Relaxed structures: P6/mmm TiB2(0001) on P63/mmc Ti3AlC2(0001)

1 cell of TiB2(0001) on 1 of Ti3AlC2(0001), with [2-1-10] along [11-20]; the film is strained by +1.3% and +1.3% in the plane and −0.1% along its normal. The learned potential PET-MAD placed the film on the substrate, for up to three pairs of terminations. DFT then relaxed up to 6 Å on each side of the interface, with the rest of the substrate held and the rest of the film rigid, and the same atoms of each slab alone.

The interface (2 Al, 8 B, 4 C and 10 Ti atoms), relaxed in r2SCAN+rVV10:
24
Lattice="3.0669 0 0 -1.5335 2.6561 0 0 0 43.2" pbc="T T F"
Al -1.53 2.655 7.023
Ti -0.001 1.77 9.262
C 1.533 0.884 10.35
Ti 3.065 0 11.631
C 0 1.771 12.919
Ti 1.534 0.885 13.998
Al 0 0 16.278
Ti 1.534 0.885 18.559
C 0 1.771 19.617
Ti 3.066 0.001 20.959
C 1.533 0.886 22.155
Ti 0 1.772 23.339
B 0 0.001 24.995
B 1.534 0.887 25.03
Ti 0.001 1.772 26.611
B 0.002 0.001 28.205
B 1.534 0.887 28.212
Ti 0.001 1.771 29.801
B 0.001 0.001 31.409
B 1.535 0.886 31.409
Ti 0 1.771 32.998
B 3.066 0 34.623
B 1.532 0.885 34.623
Ti -0.001 1.771 36.174

The strained slab of P6/mmm TiB2(0001) alone (8 B and 4 Ti atoms), relaxed in r2SCAN+rVV10:
12
Lattice="3.0669 0 0 -1.5335 2.6561 0 0 0 25.6" pbc="T T F"
B 0 0 7.263
B 1.536 0.886 7.263
Ti 0.002 1.771 8.733
B 0.003 0.001 10.366
B 1.536 0.886 10.367
Ti 0.003 1.773 11.964
B 0.003 0.002 13.572
B 1.537 0.887 13.572
Ti 0.002 1.773 15.161
B 0.001 0.002 16.786
B 1.534 0.886 16.786
Ti 0.001 1.772 18.337
